Relaxed structures: amorphous SiO2/HfO2 with an oxide layer of 50% Al and 50% Th

Each slab has the added oxide between SiO2 below and HfO2 above. Learned potentials melted, quenched and relaxed it. DFT then relaxed only its middle, for up to 12 steps.

A slab (Al4Hf24O110Si24Th4), relaxed in r2SCAN:
166
Lattice="10.5 0 0 0 10.5 0 0 0 29" pbc="T T F"
O 9.705 2.914 5.247
O 0.666 5.363 5.165
O 2.442 7.147 5.535
O 4.953 0.424 5.606
O 10.183 0.298 5.674
O 7.594 1.298 5.685
O 0.193 8.203 5.771
O 2.316 9.972 5.772
Si 9.18 1.547 6.024
Si 10.303 4.247 5.981
O 4.221 5.457 6.013
Si 0.956 6.766 5.988
O 5.508 2.968 6.141
O 4.506 8.368 6.234
Si 0.749 9.684 6.237
Si 6.073 1.426 6.288
O 6.653 5.391 6.279
Si 3.874 9.891 6.308
O 9.153 5.271 6.439
Si 3.725 6.947 6.471
Si 5.353 4.503 6.658
O 0.578 3.699 7.302
Si 7.882 5.614 7.284
O 9.308 1.839 7.622
O 0.909 6.389 7.588
O 6.154 0.969 7.853
O 7.91 7.113 7.935
O 0.769 9.697 7.87
O 3.804 10.355 7.872
O 3.369 6.848 8.067
O 5.13 4.514 8.279
Si 10.492 2.656 8.397
O 7.689 4.542 8.505
Si 4.909 0.551 8.822
O 1.204 1.643 8.775
Si 2.011 6.292 8.773
Si 0.891 0.055 9.248
O 4.283 1.939 9.38
Si 6.323 4.75 9.397
Si 7.777 7.344 9.545
O 2.122 4.906 9.634
O 9.917 3.246 9.783
O 6.624 6.257 10.033
O 7.584 8.906 10.031
O 5.356 10.127 10.038
O 1.61 7.148 10.113
O 10.027 10.113 10.071
O 9.278 7.338 10.254
O 2.054 10.166 10.343
O 5.937 3.695 10.549
Si 4.611 2.749 10.74
Si 9.104 8.937 10.731
Si 1.577 5.733 10.974
Si 9.907 3.74 11.333
O 3.406 3.52 11.416
O 0.143 5.19 11.386
Si 5.221 10.432 11.603
O 4.929 1.536 11.827
O 8.411 4.032 11.883
Si 2.31 9.745 11.887
O 3.913 9.588 12.135
O 9.175 8.983 12.338
O 0.21 2.779 12.369
O 2.348 5.931 12.402
O 1.593 8.405 12.439
O 6.33 9.994 12.638
O 1.873 0.37 12.958
Th 2.591 2.722 13.342
O 8.84 0.846 13.361
Si 1.969 7.162 13.392
Hf 7.503 4.852 13.453
O 5.663 5.293 13.476
Si 9.031 9.805 13.743
O 8.558 6.499 14.141
Hf 9.63 2.415 14.272
O 0.726 6.882 14.434
O 7.663 3.246 14.538
O 10.098 4.436 14.469
O 3.13 7.526 14.455
Al 1.314 0.151 14.657
O 4.077 1.43 14.729
O 3.111 4.191 14.738
O 7.854 9.206 14.72
O 10.366 9.669 14.712
Th 5.469 9.962 14.681
O 0.966 1.847 14.84
Si 9.951 5.952 14.892
Th 4.526 5.652 15.41
O 5.677 7.95 15.495
O 2.458 9.963 15.761
Hf 7.59 7.444 15.894
O 6.308 1.015 16.139
O 8.936 1.665 16.082
Al 7.341 2.579 16.176
O 6.731 5.695 16.151
Al 4.729 1.959 16.267
O 5.649 3.426 16.35
Hf 2.136 8.002 16.341
O 9.558 6.283 16.427
O 2.483 6.118 16.752
O 7.87 3.625 17.541
O 7.923 8.521 17.548
Th 9.395 0.03 17.62
O 0.914 1.075 17.648
O 3.566 8.684 17.596
O 0.798 8.823 17.657
O 4.054 1.317 17.767
O 0.74 4.117 17.93
O 3.829 4.075 17.907
Hf 2.501 0.021 18.146
Hf 6.063 4.651 18.101
Hf 9.332 4.876 18.236
Al 2.318 5.015 18.254
O 4.99 6.378 18.255
O 7.501 5.856 18.869
O 9.772 6.606 19.189
O 9.471 1.305 19.263
O 2.291 6.547 19.278
Hf 4.142 7.736 19.331
Hf 0.57 2.476 19.391
Hf 3.906 2.695 19.426
Hf 7.809 7.742 19.435
Hf 0.729 7.837 19.503
O 2.376 1.325 19.701
O 5.7 3.649 19.782
O 5.946 8.64 19.794
O 9.42 9.051 19.81
O 2.445 9.153 19.834
O 2.348 3.898 19.892
O 9.611 3.889 19.907
O 0.656 2.602 21.544
O 4.159 2.6 21.54
O 7.657 2.604 21.539
O 0.664 7.853 21.526
O 4.159 7.851 21.537
O 7.658 7.853 21.53
O 0.664 5.128 21.729
O 4.161 5.127 21.729
O 7.662 5.131 21.727
O 0.662 10.383 21.723
O 4.163 10.379 21.736
O 7.66 10.381 21.73
Hf 2.412 4.012 22.023
Hf 5.911 4.014 22.018
Hf 9.41 4.016 22.024
Hf 2.411 9.265 22.015
Hf 5.912 9.265 22.02
Hf 9.411 9.268 22.009
Hf 0.66 1.347 23.124
Hf 4.162 1.35 23.125
Hf 7.661 1.352 23.123
Hf 0.664 6.604 23.112
Hf 4.163 6.598 23.12
Hf 7.662 6.603 23.115
O 2.408 0.202 23.544
O 9.413 0.204 23.54
O 2.411 2.644 23.499
O 5.909 2.645 23.494
O 9.405 2.648 23.501
O 2.414 5.454 23.545
O 5.912 5.452 23.543
O 9.413 5.459 23.543
O 2.406 7.896 23.49
O 5.915 7.893 23.492
O 9.412 7.899 23.48
O 5.914 0.202 23.551

A slab (Al4Hf24O110Si24Th4), relaxed in r2SCAN:
166
Lattice="10.5 0 0 0 10.5 0 0 0 29" pbc="T T F"
O 9.567 7.525 5.022
O 6.724 8.22 5
O 1.742 6.793 5.478
O 4.538 7.1 5.521
Si 8.147 7.855 5.79
Si 5.357 8.448 5.939
Si 0.199 6.823 6
O 7.968 3.675 6.17
O 10.166 5.298 6.25
Si 3.17 6.574 6.25
O 4.016 9.436 6.281
O 6.979 1.038 6.463
O 5.403 3.307 6.45
O 3.407 5.007 6.501
O 7.877 6.436 6.634
O 8.493 9.266 6.572
Si 6.842 2.643 6.798
Si 8.683 5.002 6.856
O 6.141 8.973 7.296
Si 7.304 10.127 7.283
Si 4.506 4.257 7.417
O 0.11 7.643 7.402
O 3.148 7.397 7.654
Si 3.329 9.028 7.729
O 1.824 9.548 7.979
O 5.345 5.358 8.33
O 6.963 2.756 8.408
O 3.683 3.305 8.428
O 8.854 4.557 8.429
Si 0.592 8.653 8.566
O 7.638 0.006 8.81
O 4.172 9.455 9.045
O 10.077 9.801 9.049
O 9.391 1.949 9.056
Si 8.332 3.199 9.175
Si 9.061 0.424 9.53
O 0.852 7.668 9.809
Si 5.224 5.749 9.935
Si 3.401 3.377 10.055
O 4.368 7.132 10.342
O 6.735 6.006 10.438
O 2.02 4.112 10.546
Si 4.415 8.783 10.476
O 3.362 1.827 10.578
O 4.551 4.426 10.615
O 8.002 3.38 10.725
O 9.294 0.337 11.141
O 9.024 7.118 11.121
Si 0.103 7.427 11.214
O 5.815 9.205 11.157
O 3.24 9.544 11.367
Si 2.985 0.694 11.708
Si 7.658 6.41 11.708
O 10.295 3.884 11.834
O 1.354 0.718 11.923
Si 1.238 4.593 11.899
O 0.983 6.262 11.938
O 0.37 8.774 12.089
Si 8.715 3.696 12.155
Si 10.485 10.386 12.157
O 8.106 5.145 12.592
O 6.783 7.341 12.686
Si 6.288 8.887 12.692
O 3.861 1.041 12.985
O 7.531 9.812 13.08
O 8.413 2.555 13.224
O 2.028 4.365 13.262
O 9.956 0.014 13.677
O 5.055 9.103 13.716
Th 2.551 7.713 13.906
Si 8.637 9.713 14.291
Al 4.263 0.064 14.354
O 4.157 6.598 14.479
O 8.856 8.179 14.665
O 2.699 9.814 14.832
O 9.697 4.276 14.981
Hf 8.909 2.449 15.143
O 8.123 0.279 15.41
O 1.253 6.843 15.373
Th 1.731 3.946 15.479
O 0.372 1.954 15.572
O 5.325 0.63 15.735
O 3.151 2.047 15.675
Th 9.247 6.334 15.983
O 7.155 5.463 16.127
Hf 1.45 0.404 16.243
O 7.331 2.684 16.294
Th 5.348 6.702 16.422
O 0.177 9.469 16.44
Si 4.268 1.474 16.72
O 3.251 5.154 16.746
Al 6.943 10.488 16.747
O 0.486 5.085 16.968
O 6.754 8.699 17.032
O 3.543 7.876 17.105
O 3.31 0.305 17.401
Hf 1.736 6.844 17.552
O 4.859 2.57 17.745
Hf 7.197 3.91 17.836
O 10.238 7.349 17.991
O 8.341 0.146 18.126
O 0.926 0.637 18.168
O 9.073 2.896 18.231
O 1.843 3.075 18.222
O 8.64 5.338 18.199
O 5.667 0.078 18.288
O 5.493 5.247 18.253
Hf 10.228 9.398 18.443
Hf 3.547 4.313 18.703
Hf 3.729 9.224 18.675
Hf 0.131 4.168 18.796
O 1.816 8.611 18.794
O 1.923 5.54 18.969
Al 6.906 9.305 18.973
O 5.395 8.078 19.355
O 8.411 8.445 19.401
O 6.919 2.687 19.549
Hf 5.321 1.506 19.831
Hf 8.784 1.5 19.75
Hf 1.776 1.588 19.787
Hf 8.77 6.561 19.841
O 3.605 2.651 20.003
Al 5.403 6.415 20.11
O 10.313 0.037 20.241
O 3.535 0.086 20.194
O 0.109 2.619 20.173
O 7.004 0.137 20.344
O 3.983 5.423 20.306
O 10.29 5.383 20.328
O 7.023 5.729 20.318
O 1.79 1.394 21.962
O 5.301 1.395 21.96
O 8.795 1.401 21.96
O 1.798 6.643 21.955
O 5.293 6.645 21.957
O 8.794 6.648 21.954
O 5.294 4.116 22.147
O 1.796 4.114 22.151
O 8.795 4.121 22.155
O 1.793 9.366 22.152
O 5.294 9.367 22.156
O 8.793 9.371 22.151
Hf 0.046 5.232 22.438
Hf 3.545 5.232 22.438
Hf 7.044 5.234 22.437
Hf 0.043 10.486 22.444
Hf 3.544 10.48 22.443
Hf 7.044 10.486 22.445
Hf 1.794 2.647 23.545
Hf 5.295 2.648 23.542
Hf 8.794 2.648 23.546
Hf 1.793 7.893 23.541
Hf 5.293 7.895 23.544
Hf 8.793 7.898 23.539
O 0.041 1.352 23.921
O 3.546 1.351 23.912
O 7.048 1.353 23.92
O 0.046 6.602 23.909
O 3.544 6.599 23.913
O 7.043 6.602 23.912
O 0.045 3.795 23.969
O 3.545 3.793 23.968
O 7.042 3.796 23.966
O 0.042 9.043 23.968
O 3.541 9.042 23.971
O 7.044 9.044 23.969

A slab (Al4Hf24O110Si24Th4), relaxed in r2SCAN:
166
Lattice="10.5 0 0 0 10.5 0 0 0 29" pbc="T T F"
O 8.241 4.316 5.114
O 5.349 4.508 5.246
O 0.232 5.026 5.233
O 10.277 2.437 5.635
O 2.716 5.594 5.647
O 0.695 7.567 5.703
Si 9.689 3.949 5.819
Si 6.854 4.629 5.928
O 0.072 10.287 5.882
O 8.18 1.117 6.076
Si 1.188 6.043 6.051
O 2.595 9.152 6.062
Si 3.985 4.705 6.172
O 5.634 1.477 6.295
Si 9.772 1.103 6.434
O 3.477 3.138 6.41
O 6.851 6.189 6.438
Si 0.996 9.025 6.37
O 5.046 8.304 6.875
Si 7.044 1.832 6.99
Si 4.295 1.884 7.108
O 6.988 3.467 7.08
Si 3.743 9.258 7.212
O 3.729 0.395 7.425
O 9.613 4.097 7.447
O 4.532 5.652 7.422
Si 5.669 6.847 7.378
O 0.929 5.877 7.662
O 0.747 9.041 7.981
O 9.845 1.242 8.085
O 7.288 1.22 8.486
O 4.702 2.615 8.492
Si 10.188 5.199 8.485
O 3.22 8.6 8.605
O 8.946 6.193 8.769
O 6.398 7.083 8.803
Si 8.718 1.318 9.233
O 6.722 4.587 9.304
Si 1.716 8.777 9.265
Si 5.347 3.708 9.539
Si 7.445 6.045 9.472
O 0.376 4.543 9.841
O 1.495 2.125 10.128
O 8.749 2.702 10.089
O 1.136 7.599 10.206
O 1.727 10.076 10.22
O 8.814 0.13 10.323
O 4.272 4.645 10.256
O 5.805 2.731 10.797
Si 0.986 3.466 10.884
Si 2.166 0.897 10.964
O 3.759 1.042 10.968
O 7.619 6.451 11.017
O 6.25 0.174 11.151
Si 5.241 1.355 11.518
Si 7.811 0.077 11.608
Si 8.791 2.903 11.707
Si 0.932 7.389 11.833
O 10.386 2.957 12.012
O 2.136 3.733 12.015
O 10.069 6.484 12.079
O 8.289 4.339 12.224
Si 8.524 5.987 12.289
O 8.042 1.604 12.391
O 2.255 6.681 12.396
O 7.961 9.234 12.405
Th 4.504 4.288 12.48
O 0.778 8.851 12.538
O 1.627 0.961 12.58
O 5.166 1.889 13.026
Al 1.734 2.747 13.53
Si 0.796 10.178 13.507
O 4.1 8.753 13.575
O 4.681 6.101 13.656
O 7.893 6.525 13.666
Al 3.27 7.208 13.725
O 9.786 0.048 13.83
O 3.269 3.431 14.21
O 6.268 4.026 14.275
Th 8.31 8.903 14.553
O 6.098 10.303 14.627
Si 5.012 9.089 14.833
O 1.682 10.008 14.81
O 0.811 2.73 14.941
Th 6.628 1.918 14.954
Hf 6.341 5.904 15.113
O 2.388 7.071 15.208
O 6.121 7.923 15.178
O 9.934 8.115 15.562
Al 3.927 3.667 15.815
O 4.112 9.202 16.178
O 8.263 1.164 16.31
O 4.738 2.144 16.29
Al 0.993 3.721 16.338
O 10.39 5.033 16.275
O 4.829 5.128 16.29
Th 1.37 8.475 16.416
O 7.712 6.07 16.521
O 2.665 3.958 16.981
Hf 9.167 5.498 17.655
Hf 9.277 1.66 17.924
O 0.355 3.017 17.872
O 0.122 0.092 17.987
O 8.278 3.554 17.973
O 5.6 0.027 18.106
O 0.017 7.041 18.128
O 5.458 7.06 18.078
Hf 4.361 8.81 18.106
Hf 4.083 5.424 18.239
Hf 4.253 1.629 18.309
O 2.843 7.352 18.307
O 5.224 3.543 18.435
O 2.933 10.233 18.413
O 7.774 1.533 19.334
O 2.532 2.001 19.353
O 2.399 5.072 19.385
O 7.646 5.442 19.435
Hf 6.924 3.527 19.482
O 7.608 8.73 19.466
Hf 1.288 0.161 19.56
Hf 1.226 6.835 19.617
Hf 1.189 3.478 19.667
Hf 6.552 7.051 19.779
Hf 6.665 10.419 19.832
O 10.411 5.175 19.995
O 5.255 1.631 20.069
O 10.439 1.762 20.055
O 5.051 5.477 20.053
O 0.863 8.778 20.11
O 5.088 8.801 20.074
O 3.265 0.009 21.629
O 8.516 0.011 21.631
O 3.268 3.515 21.63
O 8.517 3.509 21.631
O 3.266 7.01 21.63
O 8.516 7.013 21.63
O 0.543 0.009 21.827
O 5.796 0.011 21.827
O 0.547 3.51 21.826
O 5.795 3.51 21.828
O 0.545 7.006 21.827
O 5.795 7.012 21.825
Hf 4.684 1.76 22.111
Hf 9.932 1.76 22.113
Hf 4.681 5.261 22.113
Hf 9.932 5.258 22.113
Hf 4.681 8.761 22.112
Hf 9.931 8.757 22.112
Hf 2.018 0.008 23.214
Hf 7.27 0.01 23.218
Hf 2.019 3.509 23.216
Hf 7.269 3.51 23.217
Hf 2.019 7.007 23.216
Hf 7.267 7.01 23.215
O 0.874 1.76 23.639
O 3.316 1.761 23.582
O 6.123 1.76 23.642
O 8.566 1.763 23.588
O 0.872 5.258 23.643
O 3.315 5.263 23.588
O 6.122 5.262 23.64
O 8.563 5.261 23.585
O 0.875 8.758 23.637
O 3.316 8.76 23.587
O 6.124 8.763 23.639
O 8.567 8.76 23.588

A slab (Al4Hf24O110Si24Th4), relaxed in r2SCAN:
166
Lattice="10.5 0 0 0 10.5 0 0 0 29" pbc="T T F"
O 6.974 1.133 5.354
O 4.211 0.313 5.535
O 9.504 0.503 5.544
O 8.792 3.213 5.544
O 1.548 0.157 5.578
Si 8.408 1.641 5.943
O 10.424 8.464 6.072
Si 5.689 0.572 6.205
O 9.564 5.928 6.192
Si 0.152 10.073 6.237
Si 2.854 0.858 6.25
O 3.076 2.492 6.325
Si 8.686 4.574 6.489
O 7.142 5.053 6.471
O 6.045 9.573 6.699
Si 9.586 7.378 6.969
O 4.683 4.481 7.088
O 8.088 7.968 7.068
O 5.433 1.809 7.241
Si 4.251 2.934 7.387
Si 5.97 5.375 7.534
O 8.391 1.663 7.577
O 5.741 6.997 7.613
Si 6.633 8.383 7.612
O 2.651 0.529 7.861
O 0.504 2.255 7.915
O 0.215 10.229 7.873
O 9.149 4.119 7.983
Si 9.465 2.589 8.379
Si 1.196 0.878 8.494
O 10.138 7.206 8.502
O 3.826 2.789 8.927
O 6.43 4.784 8.97
O 2.03 8.453 9.14
O 6.766 9.087 9.054
Si 0.709 7.635 9.665
O 4.016 0.008 9.791
Si 3.374 1.521 9.944
O 1.726 1.227 9.977
O 9.453 2.261 9.962
O 4.396 7.883 10.096
Si 3.297 9.021 10.053
O 6.694 1.089 10.382
Si 6.862 9.958 10.396
O 1.063 6.292 10.5
Si 6.04 4.835 10.56
O 0.04 8.64 10.738
O 4.48 4.655 10.987
O 8.346 9.86 11.034
O 6.463 6.25 11.163
O 6.731 3.556 11.304
O 3.743 2.145 11.395
O 10.004 4.337 11.428
Si 9.835 2.73 11.474
O 2.582 9.319 11.506
Al 5.228 7.429 11.601
O 5.918 9.331 11.572
Si 6.989 2.023 11.692
O 2.081 4.198 11.695
Si 0.853 5.227 11.7
Si 9.477 9.069 11.833
Si 3.576 3.684 11.916
O 8.519 2.155 12.321
O 0.467 2.057 12.39
O 8.865 7.665 12.484
O 3.716 7.186 12.566
Si 2.97 8.544 12.842
O 6.254 1.327 12.967
O 9.991 9.933 13.091
O 0.704 5.892 13.167
O 6.06 7.646 13.303
O 3.986 3.66 13.489
Si 7.631 7.547 13.536
Hf 5.903 9.985 13.561
O 3.98 9.579 13.717
O 1.783 8.561 13.93
Hf 10.261 1.197 14.038
O 7.717 9.092 14.207
O 8.071 6.323 14.5
Th 0.266 7.197 14.827
O 9.768 3.182 14.938
O 1.296 0.687 15.036
Si 3.784 3.258 15.057
O 3.88 1.662 15.426
O 2.303 3.863 15.528
Th 7.802 4.37 15.541
O 5.943 10.358 15.623
Th 2.87 9.866 15.744
O 5.281 3.701 15.789
O 9.086 0.745 15.864
Al 0.586 3.883 15.941
Hf 7.838 9.701 16.133
O 10.137 5.441 16.29
O 9.285 8.252 16.281
O 1.912 7.733 16.436
Th 5.405 1.703 17.328
O 7.667 3.084 17.413
O 7.225 5.755 17.353
O 0.214 3.116 17.533
O 4.329 8.534 17.498
O 3.448 0.417 17.736
O 7.191 8.363 17.675
O 7.471 0.488 17.755
O 0.723 0.606 17.91
Hf 9.325 1.497 17.879
O 3.71 6.04 17.893
O 3.492 2.891 17.997
Hf 5.507 6.961 18.047
Hf 8.967 7.046 17.968
Al 2.071 6.983 18.105
O 0.33 7.694 18.369
Al 2.229 1.508 18.566
O 1.746 5.381 19.027
O 9.101 5.317 19.14
Hf 7.276 4.176 19.188
Hf 3.689 4.416 19.202
Hf 0.231 4.129 19.296
Hf 0.547 9.518 19.309
Hf 3.914 9.517 19.261
Hf 7.299 9.611 19.341
O 9.236 10.49 19.333
O 5.56 0.157 19.365
O 5.601 5.368 19.372
O 5.728 2.87 19.528
O 2.356 8.065 19.587
O 9.055 2.74 19.655
O 8.717 7.991 19.721
O 5.581 8.063 19.74
O 2.199 0.13 19.81
O 1.862 2.812 19.773
O 0.313 3.96 21.368
O 3.806 3.961 21.365
O 7.317 3.958 21.368
O 0.312 9.209 21.361
O 3.809 9.208 21.36
O 7.317 9.208 21.362
O 0.31 1.432 21.563
O 3.808 1.431 21.56
O 7.314 1.431 21.558
O 0.309 6.679 21.561
O 3.812 6.68 21.561
O 7.31 6.679 21.557
Hf 5.56 2.545 21.844
Hf 9.062 2.549 21.85
Hf 2.059 7.794 21.843
Hf 5.561 7.795 21.845
Hf 9.06 7.796 21.843
Hf 2.059 2.547 21.852
Hf 0.31 10.456 22.948
Hf 3.809 10.456 22.947
Hf 7.312 10.46 22.947
Hf 0.309 5.209 22.954
Hf 3.809 5.209 22.952
Hf 7.31 5.211 22.951
O 2.062 3.913 23.328
O 5.557 3.914 23.316
O 9.065 3.914 23.327
O 2.062 9.16 23.317
O 5.561 9.163 23.316
O 9.063 9.163 23.318
O 2.059 1.102 23.378
O 5.561 1.104 23.37
O 9.06 1.106 23.377
O 2.059 6.356 23.375
O 5.562 6.356 23.378
O 9.056 6.358 23.375

A slab (Al4Hf24O110Si24Th4), relaxed in r2SCAN:
166
Lattice="10.5 0 0 0 10.5 0 0 0 29" pbc="T T F"
O 3.003 5.303 5.185
O 2.218 7.992 5.218
O 0.328 6.162 5.418
O 0.389 10.054 5.455
O 3.007 0.001 5.748
O 3.948 2.685 5.739
Si 1.937 6.441 5.723
O 8.006 0.011 5.876
O 9.13 8.247 5.944
Si 4.059 4.326 6.031
O 5.602 4.932 5.965
Si 1.809 9.397 5.98
O 8.254 5.712 6.183
Si 9.46 9.825 6.239
Si 9.542 6.713 6.296
Si 3.913 1.186 6.457
O 5.473 0.71 6.613
Si 6.841 5.403 6.962
Si 6.946 0.243 7.119
O 2.064 6.485 7.348
O 3.537 4.511 7.512
O 1.465 8.93 7.543
O 9.767 10.467 7.729
O 6.519 6.773 7.786
O 10.076 6.903 7.823
O 3.166 1.264 7.903
O 7.048 4.171 8.018
O 6.835 9.361 7.989
O 7.665 1.368 8.071
Si 1.074 7.456 8.184
Si 9.141 1.09 8.745
Si 6.793 7.977 8.845
Si 2.684 0.103 8.884
O 10.055 2.446 8.981
Si 3.403 4.186 9.074
O 4.768 3.355 9.334
O 3.784 9.591 9.307
O 2.02 3.409 9.428
O 8.177 7.615 9.543
O 1.377 0.323 9.644
Si 6.311 3.86 9.57
O 1.583 7.481 9.67
O 3.442 5.592 9.843
O 5.7 8.133 10.002
Si 0.525 3.193 10.062
O 9.354 0.415 10.222
O 10.392 4.58 10.545
O 6.234 5.184 10.526
O 6.859 2.664 10.582
Si 2.587 6.661 10.675
Si 4.481 8.913 10.68
Si 0.331 0.567 10.921
Si 8.549 7.639 11.128
O 10.074 7.115 11.169
O 0.608 2.129 11.296
O 3.518 7.788 11.292
Si 0.134 5.697 11.732
O 8.069 9.06 11.659
O 1.753 5.926 11.816
O 4.662 10.02 11.774
O 7.842 6.496 12.026
O 0.752 10.078 12.048
Si 6.57 5.52 12.137
Si 6.455 2.662 12.214
O 4.82 2.673 12.461
O 7.049 4.082 12.749
O 7.14 1.57 13.223
O 10.144 5.266 13.17
O 5.583 6.207 13.18
Al 4.313 9.817 13.514
O 9.881 8.325 13.567
Th 7.994 9.782 13.715
Hf 1.052 9.291 13.897
Si 4.178 2.429 13.988
O 2.998 8.745 14.007
O 3.813 0.872 14.131
O 5.835 9.154 14.085
O 2.852 3.295 14.469
O 0.306 0.385 14.777
O 9.097 3.008 14.901
O 5.343 2.917 14.995
Th 9.679 6.494 14.97
O 7.934 7.982 15.061
Hf 7.254 2.413 15.31
Th 5.88 7.151 15.293
O 3.631 6.183 15.352
O 1.05 7.856 15.415
Al 2.814 4.669 15.569
Th 0.378 2.324 15.745
O 7.703 0.505 15.751
O 1.045 4.791 15.826
O 7.694 5.474 15.809
Al 2.74 7.671 15.827
O 4.071 8.724 16.38
O 6.939 3.136 17.205
O 6.621 8.581 17.297
O 9.608 1.363 17.432
O 2.963 1.455 17.353
O 3.041 4.356 17.406
O 9.697 6.437 17.516
O 2.238 6.87 17.514
O 9.72 3.943 17.604
Hf 7.908 4.937 17.733
O 5.866 5.924 17.694
Hf 7.895 10.225 17.723
Hf 4.172 10.277 17.67
O 6.021 0.672 17.767
Hf 0.937 5.156 17.894
O 9.904 9.371 17.916
O 2.175 9.592 18.054
Al 4.428 5.078 18.277
Si 0.734 9.923 18.708
Hf 2.935 2.468 19.014
O 1.103 3.397 19.037
Hf 6.177 7.622 19.017
Hf 6.3 2.248 19.062
Hf 9.635 2.461 19.098
O 4.699 3.551 19.12
O 4.452 8.788 19.121
Hf 9.54 7.632 19.172
Hf 2.636 7.788 19.209
O 7.889 3.535 19.429
O 7.87 6.245 19.442
O 7.863 8.79 19.376
O 0.736 0.841 19.501
O 7.969 0.955 19.464
O 4.277 0.994 19.589
O 0.836 6.203 19.612
O 4.156 6.249 19.559
O 0.786 8.709 19.807
O 2.604 2.094 21.239
O 6.101 2.095 21.235
O 9.602 2.096 21.236
O 2.604 7.341 21.223
O 6.108 7.345 21.222
O 9.611 7.342 21.22
O 2.607 4.812 21.422
O 6.106 4.815 21.415
O 9.606 4.814 21.42
O 2.606 10.067 21.427
O 6.104 10.068 21.43
O 9.607 10.068 21.424
Hf 0.856 0.683 21.718
Hf 4.355 0.684 21.722
Hf 7.856 0.684 21.719
Hf 0.857 5.929 21.703
Hf 4.356 5.931 21.701
Hf 7.856 5.932 21.701
Hf 2.606 3.347 22.821
Hf 9.604 3.348 22.818
Hf 6.105 3.35 22.816
Hf 2.605 8.59 22.81
Hf 6.106 8.592 22.812
Hf 9.608 8.591 22.808
O 0.851 2.049 23.193
O 4.357 2.052 23.196
O 7.853 2.054 23.192
O 0.856 4.492 23.236
O 4.357 4.496 23.236
O 7.853 4.498 23.235
O 0.856 7.293 23.178
O 4.359 7.299 23.174
O 7.859 7.299 23.174
O 0.856 9.736 23.24
O 4.352 9.739 23.245
O 7.859 9.74 23.24
